Relaxed structures from a DFT study of an NbOI2-type monolayer of NbOCl2; at -2% strain along the halogen-bridged axis with the other axis held

They can include metastable forms, forms that only their symmetry keeps from distorting, and reference structures, such as a clean host or a free molecule. Many lattices were held, and may come from another functional.

A free-standing sheet (4 Cl, 2 Nb and 2 O atoms), relaxed in r2SCAN+rVV10:
8
Lattice="3.8656 0 0 0 6.5466 0 0 0 18" pbc="T T F"
Cl 0.049 0 7.035
Cl 0.049 3.273 7.276
Nb 0.049 1.447 9
O 1.982 1.508 9
O 1.982 5.039 9
Nb 0.049 5.1 9
Cl 0.049 3.273 10.724
Cl 0.049 0 10.965

A free-standing sheet (4 Cl, 2 Nb and 2 O atoms), relaxed in r2SCAN+rVV10:
8
Lattice="3.8656 0 0 0 6.5466 0 0 0 18" pbc="T T F"
Cl 0.016 0 7.071
Cl 3.855 3.273 7.315
Nb 0.155 1.446 9.033
O 1.969 1.512 9.033
O 1.969 5.035 9.032
Nb 0.155 5.1 9.033
Cl 3.855 3.274 10.751
Cl 0.016 0 10.995

A free-standing sheet (4 Cl, 2 Nb and 2 O atoms), relaxed in r2SCAN+rVV10:
8
Lattice="3.8656 0 0 0 6.5466 0 0 0 18" pbc="T T F"
Cl 0.049 0 7.034
Cl 0.049 3.273 7.285
Nb 3.794 1.443 9
O 1.97 1.492 9
Nb 0.17 5.104 9
O 1.994 5.055 9
Cl 0.049 3.273 10.715
Cl 0.049 0 10.966

A free-standing sheet (4 Cl, 2 Nb and 2 O atoms), relaxed in r2SCAN+rVV10 while held at one point of the path of reversal:
8
Lattice="3.8656 0 0 0 6.5466 0 0 0 18" pbc="T T F"
Cl 0.049 0 7.067
Cl 0.049 3.273 7.318
Nb 3.794 1.443 9.033
O 1.97 1.491 9.033
Nb 0.17 5.104 9.033
O 1.994 5.054 9.032
Cl 0.049 3.274 10.747
Cl 0.049 0 10.999

A free-standing sheet (4 Cl, 2 Nb and 2 O atoms), relaxed in r2SCAN:
8
Lattice="3.8808 0 0 0 6.5782 0 0 0 18" pbc="T T F"
Cl 0.049 0 7.036
Cl 0.049 3.289 7.284
Nb 0.049 1.451 9
O 1.99 1.506 9
Nb 0.049 5.127 9
O 1.99 5.072 9
Cl 0.049 3.289 10.716
Cl 0.049 0 10.964

A free-standing sheet (4 Cl, 2 Nb and 2 O atoms), relaxed in r2SCAN:
8
Lattice="3.8808 0 0 0 6.5782 0 0 0 18" pbc="T T F"
Cl 0.014 0 7.073
Cl 3.865 3.289 7.323
Nb 0.166 1.451 9.033
O 1.973 1.511 9.033
Nb 0.166 5.127 9.033
O 1.973 5.068 9.032
Cl 3.865 3.289 10.743
Cl 0.014 0 10.993

A free-standing sheet (4 Cl, 2 Nb and 2 O atoms), relaxed in r2SCAN:
8
Lattice="3.8808 0 0 0 6.5782 0 0 0 18" pbc="T T F"
Cl 0.049 0 7.035
Cl 0.049 3.289 7.294
Nb 3.795 1.446 9
O 1.981 1.488 9
Nb 0.184 5.132 9
O 1.999 5.09 9
Cl 0.049 3.289 10.706
Cl 0.049 0 10.965

A free-standing sheet (4 Cl, 2 Nb and 2 O atoms), relaxed in r2SCAN while held at one point of the path of reversal:
8
Lattice="3.8808 0 0 0 6.5782 0 0 0 18" pbc="T T F"
Cl 0.049 0 7.068
Cl 0.049 3.289 7.327
Nb 3.795 1.447 9.033
O 1.981 1.488 9.033
Nb 0.184 5.132 9.033
O 1.999 5.09 9.033
Cl 0.049 3.289 10.738
Cl 0.049 0 10.998

A free-standing sheet (4 Cl, 2 Nb and 2 O atoms), relaxed in PBEsol:
8
Lattice="3.8683 0 0 0 6.5174 0 0 0 18" pbc="T T F"
Cl 0.049 0 7.054
Cl 0.049 3.259 7.286
Nb 0.049 1.447 9
O 1.983 1.505 9
O 1.983 5.012 9
Nb 0.049 5.07 9
Cl 0.049 3.259 10.714
Cl 0.049 0 10.946

A free-standing sheet (4 Cl, 2 Nb and 2 O atoms), relaxed in PBEsol:
8
Lattice="3.8683 0 0 0 6.5174 0 0 0 18" pbc="T T F"
Cl 0.015 0 7.091
Cl 3.854 3.258 7.326
Nb 0.156 1.447 9.033
O 1.974 1.509 9.033
O 1.974 5.009 9.032
Nb 0.157 5.07 9.033
Cl 3.854 3.259 10.74
Cl 0.016 0 10.975

A free-standing sheet (4 Cl, 2 Nb and 2 O atoms), relaxed in PBEsol:
8
Lattice="3.8683 0 0 0 6.5174 0 0 0 18" pbc="T T F"
Cl 0.049 0 7.053
Cl 0.049 3.259 7.296
Nb 3.796 1.443 9
O 1.968 1.487 9
O 1.999 5.03 9
Nb 0.171 5.074 9
Cl 0.049 3.259 10.704
Cl 0.049 0 10.947

A free-standing sheet (4 Cl, 2 Nb and 2 O atoms), relaxed in PBEsol while held at one point of the path of reversal:
8
Lattice="3.8683 0 0 0 6.5174 0 0 0 18" pbc="T T F"
Cl 0.049 0 7.086
Cl 0.049 3.259 7.329
Nb 3.795 1.443 9.033
O 1.968 1.487 9.033
O 1.999 5.03 9.033
Nb 0.171 5.074 9.033
Cl 0.049 3.259 10.737
Cl 0.049 0 10.98

A free-standing sheet (4 Cl, 2 Nb and 2 O atoms), relaxed in LDA:
8
Lattice="3.8211 0 0 0 6.4586 0 0 0 18" pbc="T T F"
Cl 0.026 -0.001 7.099
Cl 0.01 3.229 7.323
Nb 0.11 1.437 9.033
O 1.958 1.518 9.033
O 1.959 4.944 9.033
Nb 0.112 5.019 9.033
Cl 0.01 3.229 10.743
Cl 0.026 0 10.966

A free-standing sheet (4 Cl, 2 Nb and 2 O atoms), relaxed in LDA:
8
Lattice="3.8211 0 0 0 6.4586 0 0 0 18" pbc="T T F"
Cl 0.049 0 7.065
Cl 0.049 3.229 7.289
Nb 3.82 1.438 9
O 1.949 1.511 9
O 1.969 4.948 9
Nb 0.098 5.021 9
Cl 0.049 3.229 10.711
Cl 0.049 0 10.935

A free-standing sheet (4 Cl, 2 Nb and 2 O atoms), relaxed in LDA while held at one point of the path of reversal:
8
Lattice="3.8211 0 0 0 6.4586 0 0 0 18" pbc="T T F"
Cl 0.049 0 7.098
Cl 0.049 3.229 7.322
Nb 0.097 1.438 9.033
O 1.969 1.51 9.033
O 1.949 4.948 9.032
Nb 0 5.021 9.033
Cl 0.049 3.229 10.743
Cl 0.049 0 10.968
